Relaxed point defects in ScP3O9 (Cc)

Each is one defect in a periodic cell, named by the atoms that it adds and removes. Nearby atoms may have rearranged, and its site needn't be the most stable one. Unless it was free, the lattice is the bulk crystal's, which may come from another functional.

One O vacancy (O71P24Sc8), relaxed in r2SCAN:
103
Lattice="-5.862 -6.5693 7.7504 11.7241 0 -15.5007 13.6193 13.1386 -0.0077" pbc="T T T"
O 22.266 10.22 -15.425
O 17.055 5.59 -14.126
O 12.078 0.371 -13.69
O 19.288 7.874 -13.38
O 22.004 9.816 -12.979
O 10.198 -1.082 -12.788
O 14.483 3.159 -12.437
O 19.278 9.49 -11.591
Sc 8.729 -1.832 -11.54
O 17.174 7.22 -10.754
O 11.604 1.726 -10.699
P 12.582 0.529 -10.303
P 19.431 10.332 -10.263
O 9.4 -0.378 -10.154
O 20.836 10.822 -10.214
P 10.779 2.826 -9.888
P 17.622 6.295 -9.68
O 16.458 5.245 -9.499
O 9.517 2.032 -9.356
P 8.896 0.592 -9.139
P 15.756 3.886 -9.102
O 18.96 9.521 -9.111
O 12.27 0.037 -8.933
O 14.308 4.177 -8.926
O 11.56 3.359 -8.737
O 18.042 6.864 -8.366
Sc 12.705 4.935 -7.871
O 9.508 0.283 -7.716
Sc 5.806 -4.895 -7.526
O 13.851 6.491 -6.915
O 7.012 -3.446 -6.673
O 8.794 -1.78 -6.603
O 6.385 0.093 -6.554
O 17.892 9.129 -6.499
P 9.767 -0.54 -6.402
P 16.42 9.291 -6.38
O 13.237 3.747 -6.233
O 15.835 7.841 -6.118
P 7.83 -2.677 -5.706
P 14.583 6.962 -5.704
O 15.95 10.28 -5.37
P 12.783 2.703 -5.272
P 5.958 -0.454 -5.241
O 9.3 0.26 -5.235
O 11.314 2.497 -5.177
O 4.532 -0.85 -5.105
O 6.927 -1.665 -4.865
O 8.59 3.214 -4.904
O 13.695 7.987 -4.854
O 15.073 5.947 -4.734
O 6.287 0.604 -4.103
Sc 2.999 -1.47 -3.874
Sc 9.82 1.793 -3.939
O 4.416 -2.784 -3.155
O 10.76 6.556 -3.126
O 12.567 4.964 -2.773
O 8.315 1.053 -2.7
O 15.119 10.815 -2.748
P 6.864 0.733 -2.627
P 13.649 10.614 -2.638
O 10.198 3.224 -2.528
O 3.415 -0.228 -2.194
O 6.134 2.049 -2.149
P 11.591 5.982 -2.039
O 6.452 -0.415 -1.774
P 4.825 2.835 -1.738
O 13.176 9.688 -1.574
O 1.56 -5.801 -1.331
P 9.696 3.914 -1.312
O 8.274 4.358 -1.33
O 12.358 6.904 -1.171
P 3.046 0.527 -0.955
O 10.7 5.125 -1.029
O 1.608 0.924 -0.807
O 3.984 1.831 -0.833
O 5.275 3.928 -0.841
Sc 13.657 8.142 -0.198
O 9.913 2.995 -0.052
Sc 6.816 4.945 0.05
O 1.467 -3.814 0.683
O 5.12 -0.91 0.789
O 2.74 -1.743 0.863
P 3.699 -0.46 0.929
O 8.402 5.923 0.928
O 9.758 7.995 0.886
O 7.238 3.249 1.239
O 12.166 8.717 1.172
P 10.757 9.192 1.26
P 1.946 -2.839 1.695
P 8.863 7.033 1.799
O 3.347 0.366 2.125
O 0.66 -2.097 2.247
P 6.868 2.637 2.544
P -0.073 -0.766 2.668
O 5.465 2.182 2.701
O 9.578 6.658 3.053
O 7.192 3.669 3.693
Sc 3.849 1.573 3.806
O 0.457 -0.603 4.159
O -1.797 -3.343 4.796
O 2.25 0.955 4.922
O 7.139 5.479 5.259
O 4.411 2.815 5.439

One interstitial O atom (O55P18Sc6), relaxed in r2SCAN with the lattice free:
79
Lattice="5.8352 0.0271 -7.8648 13.6336 0.0008 0.05 20.4498 -9.7835 0.1084" pbc="T T T"
Sc 12.736 -1.538 -7.775
O 29.853 -9.416 -7.69
Sc 26.31 -8.189 -7.712
O 16.354 -2.857 -7.711
O 14.3 -0.276 -7.159
O 19.853 -6.779 -6.989
O 27.826 -7.068 -6.873
O 20.976 -3.894 -6.949
O 29.115 -4.974 -6.78
O 22.3 -1.781 -6.794
O 17.951 -4.481 -6.695
O 24.732 -7.402 -6.636
O 11.086 -0.968 -6.587
P 23.296 -7.033 -6.515
P 16.597 -3.875 -6.523
P 9.656 -0.55 -6.541
O 13.304 -2.767 -6.161
O 26.715 -9.465 -6.121
O 22.539 -8.305 -5.967
P 21.414 -2.847 -5.991
P 28.261 -6.016 -5.927
P 35.09 -9.428 -5.745
O 22.947 -5.866 -5.664
P 33.049 -7.32 -5.624
O 20.075 -2.096 -5.582
O 26.957 -5.21 -5.501
O 31.602 -7.507 -5.355
O 29.638 -9.615 -5.211
O 33.775 -8.679 -5.247
P 12.78 -3.766 -5.187
O 16.294 -3.198 -5.233
P 5.856 -0.692 -5.218
O 24.938 -3.847 -4.993
O 18.03 -0.868 -4.949
O 29.001 -6.459 -4.714
O 20.103 -6.278 -4.663
O 22.125 -3.251 -4.745
O 15.103 -0.509 -4.738
Sc 23.379 -4.711 -3.952
Sc 30.176 -8.022 -3.926
O 13.444 -3.586 -3.755
Sc 16.531 -1.686 -3.78
O 6.593 -0.484 -3.825
O 24.668 -6.231 -3.401
O 19.904 -6.876 -3.331
O 31.585 -9.261 -3.056
O 26.124 -8.14 -2.92
O 12.555 -1.46 -2.858
O 17.728 -3.042 -2.771
O 28.593 -8.598 -2.693
O 21.927 -5.499 -2.675
O 17.157 -6.625 -2.556
P 27.243 -9.212 -2.546
O 19.654 -4.529 -2.51
P 13.583 -2.623 -2.504
O 14.98 -2.12 -2.486
O 3.465 -0.259 -2.395
P 25.275 -6.965 -2.26
P 20.532 -5.831 -2.294
O 10.306 -3.573 -2.297
P 11.659 -0.372 -2.105
P 18.542 -3.711 -1.728
O 24.112 -7.68 -1.453
O 10.414 -1.174 -1.539
O 15.269 -5.423 -1.381
O 6.472 -0.091 -1.36
O 26.09 -6.193 -1.292
P 16.661 -5.943 -1.333
O 13.132 -3.331 -1.272
P 9.832 -2.619 -1.255
P 23.425 -9.098 -1.247
O 21.953 -8.904 -1.14
O 8.357 -2.491 -1.085
O 20.212 -6.477 -0.997
O 32.847 -9.549 -0.851
O 17.68 -4.783 -0.928
O 19.193 -2.883 -0.683
O 16.817 -6.931 -0.1
Sc 13.666 -4.995 -0.15

One interstitial Cu atom (CuO54P18Sc6, net moment 1 μB), relaxed in r2SCAN with the lattice free:
79
Lattice="5.8909 0.0083 -7.7625 13.6415 0.0373 -0.042 -20.4891 -9.9303 0.0538" pbc="T T T"
O 2.775 -2.882 -7.706
O -4.098 -6.137 -7.57
Sc 5.905 -4.746 -7.602
O 14.176 -0.473 -7.118
O 0.584 -7.173 -7.028
O -4.999 -8.319 -6.893
O 1.887 -5.054 -6.885
O 11.139 -0.769 -6.94
O 7.116 -3.262 -6.791
P 9.695 -0.447 -6.692
O -2.523 -7.849 -6.613
P -3.878 -7.259 -6.493
P 2.866 -3.858 -6.463
O -14.07 -9.887 -6.447
O 4.282 -4.303 -6.372
O -0.632 -2.923 -6.168
P -5.852 -9.402 -6.077
O -7.081 -6.124 -6.063
P 1.016 -6.129 -6.07
O 9.07 -1.823 -6.137
O -0.312 -5.364 -5.656
O -11.05 -9.318 -5.614
O -7.137 -8.604 -5.599
P 7.869 -2.694 -5.638
O 2.288 -3.162 -5.279
O 4.48 -1.092 -5.332
P 5.879 -0.589 -5.268
P -7.652 -7.164 -5.163
P -0.985 -4.007 -5.219
O -4.222 -6.684 -5.132
O -9.127 -7.209 -5.025
O -2.437 -4.313 -5.04
O -5.056 -9.863 -4.892
O 1.737 -6.535 -4.829
O 6.914 -1.716 -4.799
O 8.41 -3.671 -4.647
O -14.524 -9.484 -4.011
Sc -10.696 -8.106 -4.004
Sc 2.936 -1.628 -4.016
O -0.33 -3.798 -3.789
O -6.98 -7.092 -3.721
Sc -3.88 -4.972 -3.744
Cu -4.04 -7.984 -3.564
O -9.278 -9.435 -3.293
O 4.415 -2.891 -3.298
O -12.237 -9.077 -3.023
O 12.497 -1.57 -3.044
O -7.866 -4.929 -2.913
O -2.606 -6.449 -2.842
O 1.302 -2.162 -2.833
P -13.671 -9.262 -2.682
P -0.061 -2.724 -2.647
P -6.853 -6.085 -2.499
O -5.444 -5.596 -2.506
O 3.536 -0.406 -2.542
O -3.272 -3.642 -2.33
P 11.671 -0.434 -2.285
O -14.222 -7.843 -2.246
O -10.35 -6.993 -2.198
P 4.895 -3.779 -2.217
P -1.849 -7.055 -1.681
O 3.608 -4.522 -1.668
O 10.373 -1.18 -1.735
O 6.483 -0.373 -1.733
P -17.526 -9.216 -1.606
O -5.393 -8.909 -1.497
O -7.358 -6.748 -1.268
O -0.389 -3.352 -1.34
P -3.812 -2.658 -1.341
P -10.708 -5.925 -1.23
O 8.357 -2.563 -1.234
O -8.062 -9.807 -1.082
O 5.627 -3.21 -1.054
O -2.698 -8.161 -0.951
O 1.494 -5.607 -1.033
O -1.333 -6.102 -0.668
Sc 6.777 -1.704 -0.156
O 3.012 -0.221 -0.225
Sc -6.787 -8.419 -0.124

One interstitial H atom (HO54P18Sc6, charge +1), loosely relaxed in r2SCAN:
79
Lattice="-5.862 0 7.7504 -7.7573 0 -7.7427 -6.8096 -9.854 0.0038" pbc="T T T"
O -12.836 -7.203 -6.849
O -11.727 -5.007 -6.708
P -10.694 -3.785 -6.461
O -14.023 -9.546 -6.216
P -12.517 -6.042 -5.847
O -7.127 -2.09 -5.502
O -11.096 -3.095 -5.214
P -7.714 -0.662 -5.2
O -9.187 -0.768 -5.076
O -11.829 -6.506 -4.632
Sc -10.695 -1.544 -3.871
Sc -10.632 -8.114 -3.774
O -7.049 -0.384 -3.799
O -9.174 -2.774 -3.144
O -14.69 -8.114 -2.876
O -7.908 -4.857 -2.798
O -12.323 -2.219 -2.752
O -12.264 -8.727 -2.654
P -13.644 -9.272 -2.568
P -6.852 -6.008 -2.53
O -10.06 -6.893 -2.207
O -10.153 -0.349 -2.215
P -15.532 -6.999 -2.118
P -8.762 -3.721 -2.084
O -16.868 -7.745 -1.672
O -3.29 -1.198 -1.698
O -10.081 -4.461 -1.61
O -14.042 -3.504 -1.37
P -3.889 -2.622 -1.362
P -17.494 -9.145 -1.329
P -10.647 -5.889 -1.276
O -5.36 -2.488 -1.261
O -7.234 -0.134 -1.335
O -7.163 -6.712 -1.25
O -12.127 -5.808 -1.234
O -14.834 -6.513 -0.898
O -8.055 -3.187 -0.891
O -1.194 -0.074 -0.947
Sc -6.964 -8.41 -0.069
Sc -13.598 -5.032 -0.004
Sc -6.838 -1.713 -0.021
O -3.253 -2.849 0.068
O -16.967 -9.28 0.186
O -10.067 -6.094 0.179
O -12.089 -3.768 0.7
H -17.975 -7.899 0.84
O -5.315 -0.535 0.766
O -10.879 -8.282 0.996
O -10.846 -1.659 1.023
O -8.45 -7.706 1.154
O -15.183 -4.322 1.166
O -8.434 -0.998 1.151
P -9.822 -7.145 1.326
P -9.815 -0.497 1.334
O -6.267 -3.023 1.519
O -13.063 -6.247 1.616
P -11.692 -9.405 1.786
P -11.67 -2.819 1.754
O -6.176 -5.454 2.135
O -13.001 -8.663 2.284
P -6.804 -4.003 2.489
O -16.988 -9.638 2.591
P -13.596 -7.236 2.587
O -10.156 -6.495 2.616
O -8.269 -4.168 2.563
O -15.077 -7.357 2.661
O -10.927 -3.343 2.93
O -4.118 -0.039 2.961
Sc -9.765 -4.855 3.854
O -6.165 -3.8 3.914
O -13.007 -7.003 4.037
O -14.97 -9.35 4.601
O -8.188 -6.023 4.596
O -7.005 -1.659 4.817
O -11.339 -5.47 5.068
P -5.926 -2.798 5.12
O -9.211 -3.609 5.422
P -7.801 -0.53 5.59
O -11.208 -8.966 6.503

One interstitial H atom (HO54P18Sc6, charge -1), loosely relaxed in r2SCAN:
79
Lattice="-5.862 0 7.7504 -7.7573 0 -7.7427 -6.8096 -9.854 0.0038" pbc="T T T"
O -11.493 -5.143 -6.546
P -10.284 -4.064 -6.264
O -13.946 -9.454 -6.058
P -12.509 -6.015 -5.743
O -9.099 -4.775 -5.673
O -10.966 -2.989 -5.461
O -6.905 -1.961 -5.223
O -9.147 -0.817 -5.148
P -7.687 -0.589 -5.1
O -11.848 -6.82 -4.686
Sc -10.692 -1.601 -3.97
Sc -10.65 -8.231 -3.76
O -7.291 -0.272 -3.612
O -9.264 -2.84 -3.197
O -12.278 -2.379 -2.904
O -14.717 -7.897 -2.812
O -7.988 -4.887 -2.8
O -12.332 -8.708 -2.604
P -6.828 -5.94 -2.594
P -13.748 -9.118 -2.463
O -10.196 -6.889 -2.216
O -10.264 -0.375 -2.247
P -8.837 -3.747 -2.113
P -15.69 -6.925 -2.003
O -14.02 -3.945 -1.924
O -16.99 -7.784 -1.71
O -5.505 -1.958 -1.682
O -10.129 -4.471 -1.555
P -4.116 -2.532 -1.63
O -7.087 -6.711 -1.352
P -17.527 -9.202 -1.274
O -14.181 -9.734 -1.178
P -10.738 -5.907 -1.233
O -12.194 -5.788 -1.066
O -3.11 -1.392 -1.115
O -18.987 -9.061 -1.044
O -8.097 -3.131 -0.984
O -15.054 -6.532 -0.723
O -8.222 -9.503 -0.638
H -4.079 -3.471 -0.625
Sc -6.871 -1.652 -0.134
Sc -13.907 -4.936 0.049
O -16.796 -9.355 0.13
Sc -6.827 -8.16 0.142
O -15.679 -3.694 0.092
O -10.032 -6.146 0.175
O -12.557 -3.405 0.516
O -5.329 -0.582 0.785
O -10.888 -1.64 0.89
O -10.816 -8.346 0.977
O -5.575 -6.743 0.998
O -6.313 -3.22 1.127
O -8.436 -1.149 1.169
O -8.417 -7.604 1.345
P -9.792 -0.552 1.294
P -9.829 -7.151 1.365
O -13.081 -6.397 1.446
P -11.777 -2.756 1.594
P -11.653 -9.445 1.775
O -12.919 -8.707 2.338
O -8.131 -4.439 2.415
P -6.752 -3.878 2.387
P -13.562 -7.272 2.539
O -10.938 -3.614 2.46
O -16.961 -9.767 2.587
O -10.287 -6.516 2.63
O -15.007 -7.532 2.751
O -5.691 -4.986 2.793
O -4.062 -0.073 2.938
O -6.617 -2.84 3.571
Sc -9.755 -4.787 3.701
O -12.9 -6.893 3.93
O -15.196 -9.628 4.837
O -8.374 -5.873 4.799
O -9.43 -3.078 4.834
O -11.37 -5.261 5.009
P -5.952 -2.75 5.021
O -6.682 -1.458 5.562
P -7.833 -0.49 6.017

One interstitial H atom (HO54P18Sc6, charge -3), loosely relaxed in r2SCAN:
79
Lattice="-5.862 0 7.7504 -7.7573 0 -7.7427 -6.8096 -9.854 0.0038" pbc="T T T"
O -12.991 -7.041 -7.012
O -11.407 -5.223 -6.506
O -13.978 -9.518 -6.257
P -10.226 -4.179 -6.059
P -12.504 -6.159 -5.92
O -7.089 -2.04 -5.469
O -9.126 -4.976 -5.418
O -10.924 -3.172 -5.177
O -9.157 -0.744 -5.164
P -7.693 -0.6 -5.24
O -12.009 -6.82 -4.677
Sc -10.66 -1.536 -3.982
Sc -10.68 -8.275 -3.849
O -7.115 -0.286 -3.813
O -9.153 -2.598 -3.013
O -14.607 -7.975 -2.864
O -12.31 -1.917 -2.836
P -6.967 -5.914 -2.658
O -12.264 -8.823 -2.569
O -7.758 -4.55 -2.603
P -13.685 -9.236 -2.544
O -10.115 -0.143 -2.456
O -10.243 -6.856 -2.381
P -15.503 -6.888 -2.126
P -8.838 -3.597 -1.966
O -10.167 -4.451 -1.784
O -16.8 -7.652 -1.64
P -17.435 -9.074 -1.416
O -7.206 -6.66 -1.396
P -10.734 -5.878 -1.376
O -5.776 -2.41 -1.37
O -7.432 -0.055 -1.353
O -13.626 -3.434 -1.345
O -12.179 -5.776 -1.133
O -3.128 -1.121 -1.11
O -7.839 -9.603 -1.041
O -14.846 -6.36 -0.91
P -4.568 -3.385 -0.919
H -5.36 -4.613 -0.829
O -8.403 -3.103 -0.636
Sc -6.783 -8.229 -0.087
O -16.867 -9.408 0.022
O -9.936 -6.097 -0.021
Sc -6.905 -1.626 -0.024
Sc -13.78 -4.898 0.164
O -15.482 -3.689 0.395
O -5.668 -0.129 0.746
O -10.819 -8.195 0.942
O -12.109 -3.881 0.916
O -10.924 -1.691 0.857
O -8.374 -7.618 1.135
P -9.748 -7.052 1.223
O -8.511 -1.036 1.26
P -9.891 -0.522 1.253
O -13.121 -6.504 1.406
O -6.215 -2.816 1.586
P -11.668 -9.277 1.754
P -11.643 -2.777 1.777
O -5.999 -5.252 2.199
O -15.066 -7.851 2.407
O -10.11 -6.311 2.445
O -17.196 -9.708 2.488
P -13.685 -7.305 2.52
P -6.671 -3.865 2.532
O -8.139 -4.066 2.606
O -12.62 -8.48 2.741
O -3.977 -0.182 2.659
O -10.784 -3.125 2.927
Sc -9.715 -4.707 3.854
O -13.615 -6.668 3.955
O -6.079 -3.634 3.97
O -8.163 -5.966 4.546
O -11.451 -5.66 4.637
O -15.182 -9.477 4.7
O -7.04 -1.633 5.032
P -5.851 -2.616 5.174
O -9.645 -3.733 5.491
P -7.925 -0.49 5.868
O -11.142 -8.904 6.403

One interstitial H atom (HO54P18Sc6, charge -2, atomic moments summing to 0.7 μB), loosely relaxed in r2SCAN:
79
Lattice="-5.862 0 7.7504 -7.7573 0 -7.7427 -6.8096 -9.854 0.0038" pbc="T T T"
O -11.698 -4.756 -6.834
O -13.96 -9.589 -6.245
P -12.585 -6.386 -5.893
P -10.633 -4.156 -5.903
O -7.107 -2.073 -5.404
O -11.052 -2.84 -5.26
P -7.637 -0.605 -5.15
O -9.095 -0.613 -4.922
H -10.584 -5.029 -4.801
O -12.323 -7.355 -4.71
Sc -10.682 -1.475 -3.898
Sc -10.722 -8.233 -3.825
O -6.875 -0.289 -3.803
O -9.171 -2.776 -3.173
O -7.973 -4.904 -2.935
O -14.638 -8.142 -2.748
O -12.236 -2.161 -2.694
P -6.907 -6.051 -2.629
P -13.586 -9.306 -2.464
O -12.195 -8.789 -2.395
O -10.21 -6.805 -2.375
P -8.75 -3.755 -2.152
O -10.082 -0.374 -2.174
O -3.289 -1.074 -2.085
P -15.545 -7.044 -2.04
O -16.839 -7.811 -1.551
O -10.077 -4.439 -1.615
O -7.316 -6.797 -1.413
P -10.722 -5.859 -1.352
O -14.016 -3.418 -1.408
P -3.717 -2.5 -1.362
O -12.186 -5.7 -1.25
O -5.233 -2.389 -1.311
O -7.26 -0.258 -1.322
P -17.456 -9.226 -1.238
O -18.934 -9.093 -1.232
O -8.042 -9.852 -0.956
O -7.958 -3.293 -0.989
O -14.86 -6.477 -0.853
O -2.948 -2.496 -0.118
Sc -6.691 -1.871 -0.057
Sc -6.848 -8.331 -0.044
Sc -13.735 -4.913 0.005
O -10.093 -6.163 0.067
O -16.907 -9.43 0.236
O -5.4 -7.075 0.629
O -12.16 -3.783 0.76
O -5.305 -0.585 0.822
O -10.927 -8.279 0.991
O -10.828 -1.77 1.037
O -8.483 -7.721 1.126
O -8.384 -1.198 1.078
P -9.844 -7.143 1.279
O -15.076 -4.214 1.299
P -9.733 -0.653 1.336
O -13.134 -6.307 1.477
O -6.282 -3.183 1.453
P -11.731 -9.397 1.793
P -11.696 -2.853 1.808
O -13.1 -8.692 2.189
O -6.18 -5.546 2.376
P -13.676 -7.249 2.485
O -10.172 -6.426 2.533
P -6.739 -4.107 2.521
O -15.155 -7.335 2.614
O -8.22 -4.171 2.68
O -10.005 -0.047 2.662
O -10.978 -9.786 3.018
O -10.961 -3.407 2.968
O -12.979 -6.989 3.878
Sc -9.726 -4.827 3.935
O -6.056 -3.676 3.89
O -14.79 -9.159 4.536
O -8.238 -6.13 4.635
O -6.872 -1.52 4.769
O -11.394 -5.504 5.05
P -5.866 -2.697 5.101
O -9.194 -3.548 5.35
P -7.755 -0.401 5.514

One interstitial H atom (HO54P18Sc6, atomic moments summing to 0.9 μB), loosely relaxed in r2SCAN:
79
Lattice="-5.862 0 7.7504 -7.7573 0 -7.7427 -6.8096 -9.854 0.0038" pbc="T T T"
O -13.019 -7.018 -7.16
O -11.857 -4.911 -6.616
P -11.865 -6.507 -6.37
P -10.747 -3.794 -6.429
O -13.967 -9.482 -6.113
O -7.172 -2.055 -5.506
O -11.043 -3.033 -5.194
P -7.709 -0.614 -5.151
O -9.183 -0.688 -5.033
O -11.841 -6.802 -4.9
Sc -10.673 -8.15 -3.804
Sc -10.681 -1.52 -3.845
O -7.05 -0.425 -3.725
O -9.146 -2.755 -3.149
O -14.724 -8.136 -2.87
O -7.926 -4.861 -2.853
O -12.289 -2.236 -2.723
O -12.285 -8.711 -2.618
P -13.658 -9.269 -2.527
P -6.892 -6.027 -2.542
O -10.138 -6.816 -2.306
O -10.119 -0.368 -2.196
P -15.574 -7.034 -2.106
P -8.735 -3.713 -2.102
O -16.866 -7.796 -1.59
O -10.057 -4.422 -1.59
O -3.234 -1.162 -1.648
P -17.493 -9.209 -1.268
O -7.314 -6.771 -1.331
P -10.668 -5.849 -1.314
O -14.043 -3.448 -1.326
P -3.848 -2.575 -1.326
O -5.321 -2.431 -1.254
O -7.233 -0.101 -1.271
O -12.143 -5.719 -1.243
O -7.968 -9.848 -0.853
O -14.837 -6.51 -0.924
O -7.987 -3.204 -0.925
Sc -6.811 -8.275 0.033
Sc -13.641 -5.014 -0.004
Sc -6.808 -1.716 -0.005
O -10.07 -6.124 0.119
O -3.239 -2.815 0.107
O -16.949 -9.416 0.207
H -16.523 -6.879 0.803
O -12.142 -3.812 0.795
O -5.26 -0.546 0.781
O -10.877 -8.264 1.028
O -10.823 -1.764 1.083
O -8.449 -7.681 1.183
O -15.259 -4.406 1.171
O -8.415 -1.081 1.158
P -9.814 -7.115 1.315
P -9.797 -0.584 1.36
O -13.088 -6.314 1.533
O -6.324 -2.956 1.59
P -11.668 -9.405 1.803
P -11.725 -2.841 1.829
O -6.66 -5.409 2.164
O -13.004 -8.701 2.281
P -6.902 -3.94 2.542
P -13.587 -7.264 2.558
O -10.172 -6.395 2.566
O -16.927 -9.772 2.652
O -15.058 -7.388 2.685
O -8.401 -3.935 2.701
O -4.109 -0.017 2.996
O -11.058 -3.361 3.053
Sc -9.834 -4.846 3.939
O -12.926 -6.966 3.958
O -6.212 -3.743 3.961
O -8.288 -6.068 4.623
O -14.943 -9.282 4.681
O -6.941 -1.567 4.882
O -11.37 -5.483 5.166
P -5.917 -2.759 5.151
O -9.192 -3.583 5.464
P -7.742 -0.447 5.677
O -11.211 -9.073 6.503
